Relaxed structures: P63/mmc AuSn(10-10) on R-3m PtTe(0001)

4 cells of AuSn(10-10) on 7 of PtTe(0001), with [1-213] along [10-10]; the film is strained by +1.2% and −3.0% in the plane and +1.2% along its normal. The learned potential PET-MAD placed the film on the substrate, for up to three pairs of terminations. DFT then relaxed up to 6 Å on each side of the interface, with the rest of the substrate held and the rest of the film rigid, and the same atoms of each slab alone.

The interface (32 Au, 28 Pt, 32 Sn and 28 Te atoms), relaxed in r2SCAN+rVV10:
120
Lattice="0 6.8589 0 -13.8599 -3.4294 0 0 0 40.32" pbc="T T F"
Te -11.886 -0.003 6.788
Te -7.926 -0.003 6.788
Te -3.966 -0.003 6.788
Te -9.905 3.427 6.788
Te -5.946 3.427 6.788
Te -1.986 3.427 6.788
Te -0.006 6.856 6.788
Pt -9.905 -1.146 8.023
Pt -5.945 -1.146 8.023
Pt -11.885 2.284 8.023
Pt -7.925 2.284 8.023
Pt -3.965 2.284 8.023
Pt -0.005 2.284 8.023
Pt -1.985 5.713 8.023
Pt -11.884 -2.288 9.51
Pt -9.904 1.142 9.51
Pt -5.944 1.142 9.51
Pt -1.984 1.142 9.51
Pt -7.924 4.571 9.51
Pt -3.964 4.571 9.51
Pt -0.004 4.571 9.51
Te -11.883 0 10.763
Te -7.924 0 10.763
Te -3.964 0 10.763
Te -0.004 0 10.763
Te -9.903 3.43 10.763
Te -5.944 3.43 10.763
Te -1.984 3.43 10.763
Te -5.941 -1.163 13.523
Te -9.886 -1.148 13.493
Te -11.88 2.287 13.53
Te -7.905 2.277 13.475
Te -3.974 2.276 13.531
Te -0.018 2.285 13.511
Te -1.99 5.719 13.495
Pt -11.878 -2.263 14.742
Pt -9.889 1.143 14.736
Pt -5.947 1.129 14.763
Pt -1.994 1.134 14.77
Pt -7.921 4.549 14.757
Pt -3.956 4.567 14.765
Pt -0.012 4.573 14.752
Pt -11.877 0.039 16.214
Pt -7.935 -0.038 16.225
Pt -13.818 3.437 16.221
Pt -9.957 3.421 16.22
Pt -5.913 3.435 16.235
Pt -1.985 3.401 16.248
Pt -3.998 -0.002 16.26
Te -7.952 2.278 17.359
Te -1.957 5.731 17.37
Te -9.939 -1.179 17.472
Te -5.957 -1.157 17.529
Te -13.831 -1.143 17.471
Te -11.889 2.279 17.549
Te -3.955 2.287 17.531
Sn -11.935 -1.265 19.937
Sn -4.996 3.947 19.971
Sn -8.431 1.349 20.11
Sn -1.547 -0.381 20.15
Au -11.099 1.08 21.078
Au -12.746 3.281 21.143
Au -9.291 -1.039 21.222
Au -5.849 1.543 21.156
Au -0.708 1.998 21.22
Au -7.564 3.715 21.218
Au -4.127 -0.57 21.252
Au -2.409 4.128 21.256
Sn -10.18 3.429 22.334
Sn -6.693 -0.809 22.416
Sn -13.639 0.922 22.361
Sn -3.319 1.81 22.424
Sn -13.644 -2.541 23.681
Sn -10.223 0.067 23.664
Sn -6.715 2.618 23.72
Sn -3.29 5.188 23.76
Au -11.065 -2.319 24.896
Au -12.787 -0.164 24.911
Au -7.627 0.251 24.905
Au -2.374 0.708 24.907
Au -9.339 2.421 24.909
Au -0.668 5.387 24.917
Au -4.143 2.816 24.968
Au -5.876 4.986 24.966
Sn -5.003 0.475 26.192
Sn -11.933 2.19 26.192
Sn -1.538 3.047 26.192
Sn -8.468 4.762 26.192
Sn -11.934 -1.241 27.419
Sn -8.469 1.331 27.419
Sn -5.004 3.903 27.419
Sn -1.539 6.475 27.419
Au -9.332 -1.028 28.703
Au -4.136 -0.599 28.703
Au -11.066 1.116 28.703
Au -5.867 1.544 28.703
Au -0.671 1.973 28.703
Au -12.797 3.259 28.703
Au -7.601 3.688 28.703
Au -2.402 4.116 28.703
Sn -6.735 -0.811 29.905
Sn -13.665 0.904 29.905
Sn -3.27 1.761 29.905
Sn -10.2 3.476 29.905
Sn -13.647 -2.515 31.252
Sn -10.182 0.057 31.252
Sn -6.717 2.63 31.252
Sn -3.252 5.202 31.252
Au -11.069 -2.308 32.409
Au -12.756 -0.15 32.399
Au -7.604 0.264 32.409
Au -2.361 0.708 32.399
Au -9.291 2.423 32.399
Au -4.139 2.836 32.409
Au -5.826 4.995 32.399
Au -0.674 5.409 32.409
Sn -8.449 -2.087 33.597
Sn -4.984 0.485 33.597
Sn -11.914 2.2 33.597
Sn -1.519 3.058 33.597

The strained slab of P63/mmc AuSn(10-10) alone (32 Au and 32 Sn atoms), relaxed in r2SCAN+rVV10:
64
Lattice="0 6.8589 0 -13.8599 -3.4294 0 0 0 26.88" pbc="T T F"
Sn -11.909 -1.222 6.657
Sn -1.516 -0.361 6.66
Sn -8.441 1.35 6.657
Sn -4.971 3.921 6.659
Au -11.06 1.131 7.842
Au -0.668 1.987 7.849
Au -9.284 -0.997 7.859
Au -4.136 -0.587 7.853
Au -5.818 1.576 7.858
Au -12.748 3.291 7.862
Au -7.598 3.701 7.85
Au -2.349 4.152 7.867
Sn -6.713 -0.792 8.999
Sn -13.634 0.922 8.999
Sn -3.245 1.781 8.997
Sn -10.175 3.495 8.999
Sn -13.673 -2.53 10.353
Sn -10.211 0.044 10.35
Sn -6.744 2.615 10.352
Sn -3.28 5.187 10.356
Au -11.073 -2.326 11.555
Au -12.808 -0.165 11.553
Au -7.611 0.245 11.554
Au -2.413 0.694 11.553
Au -9.343 2.409 11.554
Au -4.145 2.817 11.555
Au -5.879 4.98 11.555
Au -0.679 5.389 11.556
Sn -5.013 0.471 12.818
Sn -11.943 2.185 12.818
Sn -1.548 3.043 12.818
Sn -8.478 4.757 12.818
Sn -11.944 -1.246 14.045
Sn -8.479 1.326 14.045
Sn -5.014 3.899 14.045
Sn -1.549 6.471 14.045
Au -9.342 -1.032 15.329
Au -4.146 -0.603 15.329
Au -11.076 1.112 15.329
Au -5.877 1.54 15.329
Au -0.681 1.969 15.329
Au -12.807 3.255 15.329
Au -7.611 3.684 15.329
Au -2.412 4.112 15.329
Sn -6.745 -0.815 16.531
Sn -13.675 0.899 16.531
Sn -3.28 1.757 16.531
Sn -10.21 3.472 16.531
Sn -13.657 -2.519 17.878
Sn -10.192 0.053 17.878
Sn -6.727 2.625 17.878
Sn -3.262 5.197 17.878
Au -11.079 -2.312 19.035
Au -12.766 -0.154 19.025
Au -7.614 0.26 19.035
Au -2.371 0.704 19.025
Au -9.301 2.418 19.025
Au -4.149 2.832 19.035
Au -5.836 4.99 19.025
Au -0.684 5.404 19.035
Sn -8.459 -2.091 20.223
Sn -4.994 0.481 20.223
Sn -11.924 2.196 20.223
Sn -1.529 3.053 20.223
